Relaxed crystal structures

Sr3Fe2O4Cl2 (I4/mmm), relaxed in r2SCAN+U:
{"group": "I4/mmm", "cell": {"a": 4.023, "c": 22.652}, "sites": [["Sr", "2a", 0, 0, 0], ["Sr", "4e", 0, 0, 0.1516], ["Fe", "4e", 0, 0, 0.4265], ["O", "8g", 0, 0.5, 0.0774], ["Cl", "4e", 0, 0, 0.2955]]}

Ca2Fe2O5 (Ima2), relaxed in r2SCAN+U:
{"group": "Ima2", "cell": {"a": 14.665, "b": 5.623, "c": 5.425}, "sites": [["Ca", "8c", 0.107, 0.0265, 0.49], ["Fe", "4a", 0, 0, 0.0036], ["Fe", "4b", 0.25, 0.9321, 0.9542], ["O", "8c", 0.9842, 0.2545, 0.2521], ["O", "8c", 0.1405, 0.0738, 0.0354], ["O", "4b", 0.25, 0.8764, 0.6045]]}

Ca2FeGaO5 (Ima2), relaxed in r2SCAN+U:
{"group": "Ima2", "cell": {"a": 14.564, "b": 5.64, "c": 5.398}, "sites": [["Ca", "8c", 0.1078, 0.029, 0.49], ["Fe", "4a", 0, 0, 0.0031], ["Ga", "4b", 0.25, 0.9295, 0.9604], ["O", "8c", 0.985, 0.2549, 0.2516], ["O", "8c", 0.1427, 0.0751, 0.0402], ["O", "4b", 0.25, 0.8719, 0.6132]]}

Ca2FeGaO5F (Cc), relaxed in r2SCAN+U:
{"group": "Cc", "cell": {"a": 15.769, "b": 5.426, "c": 5.471, "beta": 109.84}, "sites": [["Ca", "4a", 0, 0.2358, 0], ["Ca", "4a", 0.2374, 0.2548, 0.3005], ["Fe", "4a", 0.1187, 0.2527, 0.6477], ["Ga", "4a", 0.3679, 0.2166, 0.9072], ["O", "4a", 0.1029, 0.4747, 0.3353], ["O", "4a", 0.1336, 0.0229, 0.9576], ["O", "4a", 0.2438, 0.3112, 0.7598], ["O", "4a", 0.3644, 0.0729, 0.2165], ["O", "4a", 0.4936, 0.2993, 0.0331], ["F", "4a", 0.3726, 0.4282, 0.592]]}

Ba2Sr2Fe4O11 (Cmmm), relaxed in r2SCAN+U:
{"group": "Cmmm", "cell": {"a": 11.151, "b": 7.847, "c": 5.542}, "sites": [["Sr", "2c", 0.5, 0, 0.5], ["Sr", "2d", 0, 0, 0.5], ["Ba", "4g", 0.2565, 0, 0], ["Fe", "4i", 0.5, 0.2418, 0], ["Fe", "4f", 0.25, 0.25, 0.5], ["O", "2b", 0.5, 0, 0], ["O", "4h", 0.2664, 0, 0.5], ["O", "16r", 0.3835, 0.2706, 0.2417]]}

Ba4Fe4O11 (Cmmm), relaxed in r2SCAN+U:
{"group": "Cmmm", "cell": {"a": 11.213, "b": 8.055, "c": 5.605}, "sites": [["Ba", "2c", 0.5, 0, 0.5], ["Ba", "2d", 0, 0, 0.5], ["Ba", "4g", 0.2543, 0, 0], ["Fe", "4i", 0.5, 0.2348, 0], ["Fe", "4f", 0.25, 0.25, 0.5], ["O", "2b", 0.5, 0, 0], ["O", "4h", 0.2558, 0, 0.5], ["O", "16r", 0.3815, 0.2623, 0.2367]]}
